Relaxed structures from a DFT study of Zr on Si's site at the stacking fault (4,1) on (0001) in SiC (P63mc); 4H polytype

They can include metastable forms, forms that only their symmetry keeps from distorting, and reference structures, such as a clean host or a free molecule. Many lattices were held, and may come from another functional. Learned potentials proposed many of the starting structures, and made any amorphous part.

A periodic cell with the fault and a point defect at one site (108 C, 107 Si and 1 Zr atoms), relaxed in r2SCAN:
216
Lattice="9.2277 -5.3276 0 0 10.6552 0 0 0 22.6585" pbc="T T T"
Si 7.681 -2.663 -0.002
Si 9.223 0.008 -0.002
Si 7.699 2.665 -0.002
Si 6.158 5.335 -0.002
Si 1.535 7.983 -0.002
Si 4.618 7.983 -0.002
C 3.077 -0.234 1.815
C 1.336 2.781 1.815
C 4.817 2.781 1.815
C 7.652 -2.654 1.893
C 0.008 0.005 1.889
C 6.145 0.005 1.89
C 9.201 0.029 1.893
C 7.728 2.673 1.894
C 3.077 5.319 1.889
C 6.179 5.356 1.894
C 1.527 7.954 1.894
C 4.626 7.954 1.894
Zr 3.076 1.776 2.448
Si 6.152 -3.552 2.525
Si 9.177 -3.54 2.515
Si 4.63 -0.938 2.515
Si 7.683 -0.884 2.518
Si 6.203 1.788 2.515
Si 7.698 4.444 2.518
Si 1.503 4.478 2.515
Si 4.65 4.478 2.515
Si 0.001 7.103 2.525
Si 3.077 7.095 2.518
Si 1.523 9.717 2.515
C 6.153 -3.552 4.413
C 9.226 -3.551 4.408
C 4.616 -0.89 4.408
C 7.69 -0.887 4.408
C 6.155 1.776 4.408
C 1.537 4.442 4.408
C 4.616 4.442 4.408
C 7.692 4.441 4.408
C 0.001 7.104 4.413
C 3.077 7.102 4.408
C 1.538 9.765 4.408
C 3.077 1.776 4.585
Si 7.689 -4.44 5.044
Si 3.077 -1.777 5.042
Si 6.154 -1.777 5.044
Si 7.693 0.888 5.044
Si 0 3.552 5.042
Si 6.154 3.552 5.042
Si 1.538 6.218 5.044
Si 4.615 6.218 5.044
Si -0.001 8.878 5.044
Si 1.528 0.882 5.073
Si 4.626 0.882 5.073
Si 3.077 3.565 5.073
C 3.077 -1.774 6.937
C 6.154 -1.777 6.937
C 7.692 0.887 6.937
C 0.002 3.551 6.937
C 6.151 3.551 6.937
C 9.227 3.55 6.937
C 1.538 6.218 6.937
C 4.615 6.218 6.937
C 7.688 6.215 6.937
C 1.524 0.879 6.961
C 4.63 0.879 6.961
C 3.077 3.569 6.961
Si 6.152 -3.552 7.561
Si 9.223 -3.553 7.569
Si 4.618 -0.893 7.569
Si 7.692 -0.889 7.561
Si 3.077 1.776 7.557
Si 6.158 1.775 7.569
Si 1.536 4.445 7.57
Si 4.617 4.445 7.569
Si 7.689 4.439 7.561
Si 0.001 7.103 7.561
Si 3.077 7.105 7.561
Si 1.535 9.763 7.57
C 6.152 -3.552 9.448
C 7.689 -0.888 9.448
C 3.076 1.775 9.448
C 7.691 4.439 9.448
C 0 7.103 9.449
C 3.076 7.102 9.448
C 9.225 -3.55 9.454
C 4.614 -0.892 9.454
C 6.155 1.777 9.454
C 1.535 4.441 9.454
C 4.617 4.441 9.454
C 1.539 9.764 9.454
Si 7.689 -2.663 10.076
Si 0.001 0 10.075
Si 3.076 0 10.075
Si 6.152 0 10.075
Si 9.226 0 10.076
Si 1.538 2.663 10.075
Si 4.614 2.663 10.075
Si 7.692 2.664 10.076
Si 3.076 5.327 10.075
Si 6.154 5.328 10.076
Si 1.539 7.989 10.076
Si 4.614 7.989 10.076
C 7.689 -2.664 11.962
C 0 -0.001 11.962
C 3.076 -0.001 11.962
C 6.152 -0.001 11.962
C 9.227 0 11.962
C 1.538 2.663 11.962
C 4.614 2.663 11.962
C 7.691 2.664 11.962
C 3.076 5.327 11.962
C 6.153 5.327 11.962
C 1.538 7.989 11.963
C 4.614 7.989 11.962
Si 7.691 -4.44 12.586
Si 3.076 -1.777 12.586
Si 6.151 -1.777 12.586
Si 1.538 0.887 12.586
Si 4.614 0.887 12.586
Si 7.689 0.888 12.586
Si 0 3.551 12.586
Si 3.076 3.551 12.586
Si 6.152 3.551 12.586
Si 1.538 6.214 12.586
Si 4.614 6.214 12.586
Si 0.001 8.879 12.586
C 7.691 -4.44 14.472
C 3.076 -1.776 14.472
C 6.151 -1.776 14.472
C 1.538 0.887 14.473
C 4.614 0.887 14.473
C 7.689 0.887 14.472
C 0.001 3.551 14.472
C 3.076 3.551 14.473
C 6.151 3.551 14.472
C 1.538 6.214 14.472
C 4.614 6.214 14.472
C 0.001 8.879 14.472
Si 6.152 -3.553 15.099
Si 1.538 -0.888 15.102
Si 4.614 -0.888 15.102
Si 7.69 -0.889 15.099
Si 0.001 1.775 15.102
Si 3.076 1.775 15.102
Si 6.151 1.775 15.102
Si 1.539 4.438 15.102
Si 4.613 4.439 15.102
Si 7.689 4.439 15.1
Si 0 7.103 15.099
Si 3.076 7.103 15.099
C 6.152 -3.552 16.989
C 1.538 -0.887 16.994
C 4.614 -0.887 16.994
C 7.69 -0.889 16.989
C 0.001 1.775 16.994
C 3.076 1.775 16.994
C 6.151 1.774 16.994
C 1.539 4.439 16.994
C 4.613 4.439 16.994
C 7.689 4.439 16.989
C 0 7.103 16.989
C 3.076 7.104 16.989
Si 6.154 -1.777 17.617
Si 1.54 0.889 17.625
Si 4.612 0.888 17.625
Si 7.691 0.886 17.617
Si 3.076 3.549 17.625
Si 0 3.551 17.62
Si 6.152 3.551 17.62
Si 9.226 3.551 17.617
Si 1.538 6.217 17.617
Si 4.613 6.217 17.617
Si 7.688 6.214 17.617
Si 3.076 8.878 17.62
C 3.076 -1.776 19.51
C 6.156 -1.778 19.506
C 1.54 0.889 19.521
C 4.612 0.889 19.521
C 7.693 0.885 19.506
C 3.076 3.549 19.521
C 9.224 3.55 19.506
C 0 3.552 19.51
C 6.152 3.551 19.51
C 1.539 6.22 19.507
C 4.613 6.22 19.506
C 7.686 6.212 19.506
Si 6.152 -3.552 20.133
Si 9.22 -3.554 20.129
Si 4.62 -0.893 20.129
Si 7.691 -0.889 20.136
Si 6.159 1.773 20.129
Si 1.537 4.447 20.129
Si 4.616 4.447 20.129
Si 7.688 4.439 20.136
Si 0 7.103 20.133
Si 3.076 7.105 20.136
Si 1.532 9.762 20.129
Si 3.076 1.776 20.16
C 6.152 -3.551 22.018
C 9.212 -3.557 22.007
C 4.627 -0.899 22.007
C 7.691 -0.888 22.024
C 6.169 1.771 22.007
C 7.689 4.439 22.024
C 1.535 4.457 22.007
C 4.618 4.457 22.007
C 0 7.104 22.018
C 3.076 7.104 22.024
C 1.526 9.756 22.007
C 3.076 1.776 22.083
Si 3.076 -0.057 22.632
Si 1.489 2.692 22.632
Si 4.664 2.692 22.633
Si 0 0 22.651
Si 6.153 0 22.651
Si 3.076 5.328 22.651

A periodic cell with the fault and a point defect at one site (108 C, 107 Si and 1 Zr atoms), relaxed in r2SCAN:
216
Lattice="9.2277 -5.3276 0 0 10.6552 0 0 0 22.6585" pbc="T T T"
Si 4.623 -2.669 0
Zr 0 -0.001 0
Si 6.152 0 0.001
Si 4.605 2.658 0
Si 0 5.338 0
Si 3.076 5.327 0.001
C 4.616 -2.665 1.896
C 7.693 -2.661 1.897
C 3.078 -0.004 1.897
C 6.152 0 1.898
C 1.536 2.667 1.897
C 4.613 2.663 1.896
C 7.686 2.664 1.897
C 0.001 5.329 1.896
C 3.077 5.327 1.898
C 6.151 5.324 1.897
C 1.543 7.992 1.897
C 0 0 2.105
Si 6.154 -3.552 2.519
Si 4.617 -0.891 2.524
Si 7.691 -0.884 2.524
Si 3.075 1.775 2.519
Si 6.149 1.774 2.524
Si 1.538 4.443 2.524
Si 4.611 4.437 2.524
Si 0.001 7.105 2.519
Si 3.08 7.102 2.524
Si 1.556 -0.899 2.569
Si 0.001 1.797 2.569
Si 7.672 4.429 2.569
C 6.154 -3.553 4.409
C 1.555 -0.898 4.445
C 4.617 -0.891 4.412
C 7.691 -0.885 4.412
C 0 1.795 4.445
C 3.075 1.775 4.409
C 6.149 1.775 4.412
C 1.537 4.443 4.412
C 4.612 4.437 4.412
C 7.674 4.43 4.445
C 0.001 7.105 4.409
C 3.08 7.103 4.412
Si 6.155 -1.776 5.042
Si 4.613 0.886 5.042
Si 7.689 0.89 5.042
Si 3.074 3.551 5.042
Si 1.54 6.218 5.042
Si 4.616 6.213 5.042
Si 7.688 -4.439 5.053
Si 3.087 -1.782 5.058
Si 1.54 0.889 5.053
Si 6.142 3.546 5.058
Si 0.001 3.564 5.058
Si 0.001 8.877 5.053
C 7.689 -4.439 6.942
C 3.082 -1.78 6.946
C 6.154 -1.776 6.935
C 1.539 0.888 6.942
C 4.613 0.886 6.935
C 7.689 0.89 6.935
C 6.146 3.548 6.946
C 0 3.558 6.946
C 3.074 3.551 6.935
C 1.539 6.217 6.935
C 4.615 6.214 6.935
C 0 8.878 6.942
Si 6.152 -3.552 7.561
Si 1.54 -0.889 7.562
Si 4.617 -0.889 7.562
Si 7.689 -0.885 7.562
Si 0 1.778 7.562
Si 3.077 1.776 7.561
Si 6.15 1.774 7.562
Si 1.539 4.442 7.562
Si 4.611 4.439 7.562
Si 7.688 4.438 7.562
Si 0 7.103 7.561
Si 3.078 7.101 7.562
C 6.151 -3.552 9.446
C 1.538 -0.888 9.447
C 4.615 -0.888 9.447
C 7.689 -0.887 9.447
C 0 1.776 9.447
C 3.076 1.776 9.446
C 6.152 1.774 9.447
C 1.539 4.44 9.447
C 4.613 4.44 9.447
C 7.689 4.439 9.447
C 0 7.102 9.446
C 3.076 7.102 9.447
Si 4.613 -2.664 10.071
Si 7.689 -2.664 10.071
Si 0 0 10.071
Si 3.076 0 10.071
Si 6.152 0 10.073
Si 1.538 2.664 10.071
Si 4.614 2.664 10.071
Si 7.69 2.663 10.071
Si 0 5.327 10.071
Si 3.076 5.327 10.073
Si 6.151 5.327 10.071
Si 1.538 7.991 10.071
C 4.613 -2.664 11.957
C 7.689 -2.664 11.957
C -0.001 0 11.958
C 3.075 0 11.957
C 6.151 0 11.958
C 1.537 2.663 11.957
C 4.614 2.664 11.957
C 7.689 2.664 11.957
C 0 5.327 11.957
C 3.075 5.327 11.958
C 6.152 5.327 11.957
C 1.537 7.991 11.957
Si 7.689 -4.44 12.581
Si 3.075 -1.776 12.581
Si 6.151 -1.777 12.58
Si 1.537 0.888 12.581
Si 4.613 0.888 12.58
Si 7.69 0.888 12.58
Si -0.001 3.551 12.581
Si 3.075 3.551 12.58
Si 6.151 3.551 12.581
Si 1.537 6.215 12.58
Si 4.614 6.215 12.58
Si -0.001 8.879 12.581
C 7.689 -4.44 14.468
C 3.076 -1.776 14.467
C 6.152 -1.777 14.465
C 1.537 0.888 14.468
C 4.612 0.888 14.465
C 7.69 0.888 14.465
C -0.001 3.552 14.467
C 3.075 3.551 14.465
C 6.151 3.551 14.467
C 1.537 6.216 14.465
C 4.614 6.215 14.465
C -0.001 8.879 14.468
Si 6.151 -3.552 15.096
Si 1.537 -0.888 15.097
Si 4.615 -0.888 15.093
Si 7.688 -0.887 15.093
Si -0.001 1.776 15.097
Si 3.075 1.776 15.096
Si 6.151 1.773 15.093
Si 1.539 4.441 15.093
Si 4.611 4.44 15.093
Si 7.689 4.439 15.097
Si -0.001 7.103 15.096
Si 3.076 7.101 15.093
C 6.151 -3.552 16.988
C 1.54 -0.89 16.988
C 4.618 -0.888 16.982
C 7.687 -0.884 16.982
C -0.001 1.778 16.988
C 3.075 1.776 16.988
C 6.149 1.771 16.982
C 1.54 4.443 16.982
C 4.609 4.44 16.982
C 7.687 4.438 16.988
C -0.001 7.103 16.988
C 3.078 7.099 16.982
Si 7.689 -4.44 17.616
Si 3.086 -1.782 17.602
Si 6.154 -1.776 17.616
Si 1.538 0.888 17.616
Si 4.612 0.885 17.616
Si 7.688 0.89 17.616
Si 6.141 3.545 17.602
Si 0 3.563 17.602
Si 3.073 3.552 17.616
Si 1.539 6.218 17.616
Si 4.615 6.213 17.616
Si 0 8.878 17.616
C 7.691 -4.441 19.511
C 3.1 -1.79 19.481
C 6.159 -1.777 19.51
C 1.536 0.887 19.511
C 4.609 0.882 19.51
C 7.687 0.895 19.51
C 6.128 3.538 19.481
C 0 3.579 19.481
C 3.068 3.55 19.51
C 1.54 6.222 19.51
C 4.619 6.209 19.51
C 0 8.881 19.511
Si 6.155 -3.554 20.138
Si 1.571 -0.907 20.104
Si 4.622 -0.894 20.134
Si 7.691 -0.878 20.134
Si 0 1.814 20.104
Si 3.073 1.774 20.138
Si 6.142 1.771 20.134
Si 1.537 4.45 20.134
Si 4.605 4.433 20.134
Si 7.656 4.42 20.104
Si 0 7.107 20.138
Si 3.085 7.099 20.134
C 6.16 -3.556 22.029
C 1.718 -0.992 21.952
C 4.649 -0.899 22.024
C 7.682 -0.853 22.024
C 3.068 1.771 22.029
C 6.125 1.751 22.024
C 0 1.983 21.952
C 7.51 4.335 21.952
C 4.58 4.429 22.024
C 1.546 4.475 22.024
C 0 7.112 22.029
C 3.103 7.079 22.024
Si 7.682 -2.616 22.652
Si 3.122 -0.017 22.652
Si 7.653 2.633 22.652
Si 1.546 2.711 22.652
Si 6.107 5.311 22.652
Si 1.576 7.96 22.652
